Relaxed surfaces of CsSc19C14 (I4/m)

Miller indices refer to the conventional cell with roughly a = 10.6 Å, c = 9.6 Å. A slab's termination, or an adsorbate's site, needn't be the most stable one. Unless it was free, the lattice is the bulk crystal's, which may come from another functional.

A (110) slab with C8Cs2Sc16 beyond the crystal's formula (C22Cs3Sc35, net moment 8.1 μB), relaxed in r2SCAN:
60
Lattice="8.9062 0 0 -3.7262 8.0892 0 0 0 31.3804" pbc="T T F"
Cs 2.52 1.378 7.668
Sc 6.014 4.753 9.175
C -1.198 3.61 9.768
Sc 6.579 1.755 9.894
Sc 0.106 5.459 9.871
C 1.969 4.427 10.542
Sc 0.656 2.628 10.729
Sc 3.211 6.276 10.656
Sc 3.946 3.309 11.127
C 5.141 5.271 11.064
Sc -2.438 7.166 11.292
C 5.724 1.998 11.826
C -0.561 6.152 11.851
Sc 7.038 4.053 12.04
Sc 0.762 8.082 12.1
Sc 1.22 4.957 12.614
Sc 7.631 0.792 12.833
C 2.619 6.805 12.772
C 0.152 2.912 12.854
Sc 4.638 5.784 13.323
Sc 1.821 1.464 13.4
C -3.098 7.695 13.378
Sc 5.225 2.356 14.049
C 3.767 0.563 14.208
C 6.234 4.423 14.218
Sc -1.32 6.559 14.167
Sc -0.852 3.182 14.922
Sc 1.944 7.522 14.925
C 7.007 1.209 14.963
Sc 0 0 15.69
Cs 2.59 4.045 15.69
C -1.827 6.88 16.418
Sc 3.236 0.567 16.455
Sc 6.032 4.907 16.459
Sc 6.5 1.531 17.213
C -1.054 3.666 17.163
C 1.413 7.526 17.173
Sc -0.045 5.733 17.331
C 8.278 0.395 18.002
Sc 3.359 6.626 17.981
Sc 0.542 2.305 18.057
C 5.028 5.177 18.527
Sc -2.451 7.297 18.548
C 2.561 1.284 18.609
Sc 3.96 3.132 18.766
Sc 4.418 0.007 19.281
Sc -1.858 4.036 19.341
C 5.741 1.938 19.529
C -0.544 6.091 19.554
Sc 7.618 0.924 20.088
C 0.039 2.818 20.316
Sc 1.234 4.78 20.253
Sc 1.969 1.813 20.724
Sc 4.524 5.462 20.652
C 3.211 3.662 20.839
Sc 5.074 2.63 21.509
Sc -1.399 6.334 21.487
C 6.378 4.479 21.613
Sc -0.834 3.336 22.205
Cs 2.66 6.712 23.712

A (110) slab with C12Cs2Sc20 beyond the crystal's formula (C26Cs3Sc39, net moment 6.4 μB), relaxed in r2SCAN:
68
Lattice="8.9062 0 0 -3.7262 8.0892 0 0 0 31.3804" pbc="T T F"
Cs 8.354 0.815 6.947
Sc 2.775 3.955 8.419
C 4.476 2.817 8.991
Sc 3.318 0.956 9.115
Sc 5.836 4.649 9.138
C -1.241 3.587 9.744
Sc -0.015 5.453 9.83
Sc 6.352 1.814 9.887
C 1.942 4.49 10.316
Sc 0.696 2.587 10.633
Sc 3.197 6.316 10.658
C 2.493 1.201 11.053
C 5.119 5.337 11.079
Sc 3.902 3.199 11.164
Sc -2.379 7.234 11.264
C 5.747 1.98 11.931
C -0.57 6.102 11.872
Sc 7.028 4.055 12.016
Sc 4.4 0.027 12.093
Sc 1.184 4.961 12.561
Sc 7.607 0.806 12.849
C 0.16 2.938 12.833
C 2.587 6.759 12.796
Sc 1.835 1.461 13.272
Sc 4.638 5.799 13.276
C -3.122 7.704 13.399
Sc 5.228 2.359 14.079
C 3.752 0.59 14.236
C 6.211 4.428 14.239
Sc -1.366 6.57 14.164
Sc -0.861 3.183 14.905
Sc 1.935 7.54 14.916
C 7.012 1.209 14.977
Sc 0 0 15.69
Cs 2.59 4.045 15.69
C -1.832 6.88 16.404
Sc 3.245 0.549 16.465
Sc 6.041 4.906 16.476
C -1.031 3.661 17.142
C 1.428 7.499 17.145
Sc 6.546 1.519 17.217
Sc -0.048 5.731 17.301
C 8.302 0.385 17.982
Sc 0.542 2.29 18.104
Sc 3.345 6.628 18.108
C 5.02 5.152 18.548
Sc -2.427 7.283 18.531
C 2.593 1.33 18.585
Sc 3.996 3.128 18.82
Sc 0.78 8.062 19.287
Sc -1.848 4.035 19.364
C -0.567 6.109 19.45
C 5.75 1.988 19.509
Sc 7.559 0.855 20.116
Sc 1.278 4.89 20.217
C 0.061 2.753 20.301
C 2.687 6.888 20.327
Sc 1.983 1.773 20.722
Sc 4.484 5.502 20.747
C 3.238 3.599 21.064
Sc -1.172 6.275 21.494
Sc 5.195 2.637 21.551
C 6.421 4.503 21.636
Sc -0.656 3.44 22.242
Sc 1.862 7.133 22.265
C 0.704 5.273 22.389
Sc 2.405 4.134 22.962
Cs -3.174 7.274 24.434

A (110) slab with C10Cs2Sc20 beyond the crystal's formula (C24Cs3Sc39, net moment 7.9 μB), relaxed in r2SCAN:
66
Lattice="8.9062 0 0 -3.7262 8.0892 0 0 0 31.3804" pbc="T T F"
Cs 8.412 0.317 6.766
Sc 2.741 3.948 8.435
C 4.494 2.826 9.014
Sc 3.286 0.939 9.148
Sc 5.702 4.712 9.148
Sc 6.243 1.705 9.877
Sc 0.097 5.641 9.861
C 1.903 4.485 10.315
Sc 0.775 2.524 10.661
Sc 3.212 6.329 10.661
C 2.508 1.214 11.095
C 5.126 5.304 11.095
Sc 3.907 3.201 11.212
Sc -2.392 7.235 11.268
C -0.578 6.073 11.84
C 5.765 2.011 11.896
Sc 4.413 0.022 12.093
Sc 7.006 4.072 12.093
Sc 1.178 4.949 12.589
Sc 7.623 0.822 12.829
C 0.124 2.914 12.773
C 2.585 6.758 12.773
Sc 1.844 1.462 13.313
Sc 4.624 5.803 13.313
C -3.114 7.697 13.391
Sc 5.23 2.354 14.106
C 3.768 0.579 14.227
C 6.231 4.424 14.227
Sc -1.348 6.566 14.186
Sc -0.84 3.184 14.912
Sc 1.936 7.519 14.912
C 7.015 1.211 14.965
Sc 0 0 15.69
Cs 2.59 4.045 15.69
C -1.835 6.878 16.415
Sc 3.244 0.57 16.469
Sc 6.02 4.905 16.469
Sc 6.528 1.523 17.195
C -1.051 3.665 17.154
C 1.412 7.51 17.154
Sc -0.05 5.735 17.275
C 8.294 0.392 17.989
Sc 0.556 2.286 18.067
Sc 3.336 6.627 18.067
C 2.595 1.331 18.607
C 5.056 5.176 18.607
Sc -2.443 7.268 18.552
Sc 4.002 3.14 18.791
Sc -1.826 4.017 19.288
Sc 0.767 8.067 19.288
C 5.758 2.016 19.541
C -0.585 6.078 19.484
Sc 7.572 0.854 20.112
Sc 1.273 4.888 20.168
C 0.054 2.786 20.286
C 2.672 6.875 20.286
Sc 1.968 1.76 20.719
Sc 4.405 5.565 20.719
C 3.277 3.605 21.065
Sc 5.083 2.448 21.52
Sc -1.063 6.384 21.503
Sc -0.522 3.377 22.232
Sc 1.894 7.15 22.232
C 0.686 5.264 22.366
Sc 2.439 4.141 22.946
Cs -3.232 7.773 24.615

A (110) slab with C12Cs3Sc23 beyond the crystal's formula (C54Cs6Sc80, net moment 13.9 μB), relaxed in r2SCAN:
140
Lattice="9.6056 0 0 0 15.0004 0 0 0 32.9672" pbc="T T F"
Cs 7.482 9.8 6.969
Cs 4.727 1.102 7.811
Sc 2.373 9.522 8.523
Sc 4.802 7.3 9.2
Sc 9.603 14.84 9.217
C 4.798 5.259 9.779
C 9.563 12.763 9.779
Sc 7.032 5.039 9.908
Sc 2.566 5.055 9.914
Sc 2.232 12.677 9.888
Sc 7.367 12.794 9.931
C 2.349 10.456 10.33
C 2.437 2.973 10.565
C 7.175 2.976 10.573
Sc 4.655 10.436 10.599
Sc 0.094 10.648 10.621
Sc 0.004 2.961 10.67
Sc 4.803 3.113 10.711
C 0.003 0.758 11.137
C 4.831 8.303 11.128
Sc 2.238 0.844 11.393
Sc 7.373 0.854 11.403
Sc 2.55 8.241 11.443
Sc 7.057 8.195 11.443
C 2.471 13.55 11.834
Sc 4.797 5.923 11.92
C 2.35 6.057 11.875
C 7.259 6.068 11.865
Sc 0.005 13.472 11.944
C 7.153 13.558 11.871
Sc 0.007 5.902 12.071
Sc 4.806 13.427 12.052
C 4.822 11.279 12.631
C 9.587 11.221 12.679
C 4.805 3.746 12.781
C 0.002 3.794 12.771
Sc 2.402 3.769 12.769
Sc 7.207 3.768 12.771
Sc 2.404 11.295 12.787
Sc 7.201 11.332 12.868
Sc 4.818 9.195 13.323
Sc 0.005 1.688 13.375
C 2.576 8.952 13.612
C 7.067 8.957 13.597
Sc 9.587 9.022 13.626
C 2.251 1.444 13.662
C 7.362 1.449 13.669
Sc 4.802 1.54 13.659
Sc 2.59 14.238 14.03
Sc 2.211 6.714 14.052
Sc 7.398 6.709 14.055
Sc 7.018 14.252 14.06
C 9.605 6.796 14.208
C 4.804 14.29 14.193
Sc 0.005 11.858 14.844
Sc 4.804 4.366 14.866
Sc 0 4.696 14.947
C 2.265 12.167 15
Sc 4.795 12.212 14.952
C 7.344 12.173 15.016
C 2.546 4.698 15.083
C 7.061 4.699 15.086
Sc 2.599 2.472 15.693
Sc 7.011 2.475 15.701
C -0.001 9.754 15.742
Sc 2.202 9.942 15.68
Sc 7.405 9.94 15.693
C 4.805 2.242 15.794
Cs 0 0 16.484
Sc 4.803 0 16.484
Sc 0 7.5 16.484
Cs 4.803 7.5 16.484
C 0.001 5.246 17.225
C 4.8 12.758 17.173
Sc 2.201 5.06 17.274
Sc 7.403 5.059 17.287
Sc 2.594 12.526 17.266
Sc 7.007 12.529 17.274
C 2.544 10.301 17.882
C 7.06 10.303 17.884
C 2.262 2.827 17.951
Sc 4.81 2.789 18.015
C 7.34 2.833 17.967
Sc 0 10.304 18.021
Sc 9.601 3.143 18.124
Sc 4.802 10.634 18.101
C 4.802 0.71 18.775
C 0.001 8.205 18.759
Sc 2.587 0.748 18.907
Sc 7.016 0.763 18.937
Sc 2.208 8.291 18.912
Sc 7.395 8.286 18.915
Sc 0.018 5.979 19.341
Sc 4.803 13.46 19.308
C 2.244 13.552 19.299
C 7.354 13.556 19.306
C 2.539 6.044 19.37
C 7.03 6.049 19.355
Sc 4.787 5.805 19.644
Sc 9.601 13.312 19.592
Sc 2.405 3.668 20.099
Sc 7.201 3.705 20.18
Sc 2.399 11.232 20.196
Sc 7.204 11.231 20.198
C 9.603 11.207 20.196
C 4.8 11.254 20.186
C 4.784 3.722 20.337
C 0.019 3.779 20.288
Sc 4.8 1.574 20.915
Sc 9.599 9.099 20.896
Sc 9.6 1.528 21.023
Sc 4.809 9.077 21.047
C 2.453 1.442 21.096
C 7.135 1.45 21.133
C 2.346 8.932 21.102
C 7.255 8.943 21.092
Sc 2.549 6.805 21.524
Sc 7.055 6.76 21.524
Sc 2.232 14.146 21.564
Sc 7.367 14.157 21.574
C 4.774 6.697 21.84
C 9.603 14.242 21.83
Sc 9.512 4.353 22.346
Sc 4.803 11.887 22.256
Sc 9.602 12.039 22.297
Sc 4.951 4.564 22.368
C 2.43 12.024 22.394
C 7.169 12.027 22.402
C 7.257 4.544 22.637
Sc 2.238 2.206 23.037
Sc 7.373 2.323 23.079
Sc 7.04 9.946 23.053
Sc 2.574 9.961 23.06
C 0.043 2.238 23.188
C 4.808 9.742 23.189
Sc 0.003 0.16 23.75
Sc 4.803 7.7 23.767
Sc 7.232 5.478 24.444
Cs 4.879 13.898 25.156
Cs 2.123 5.201 25.998
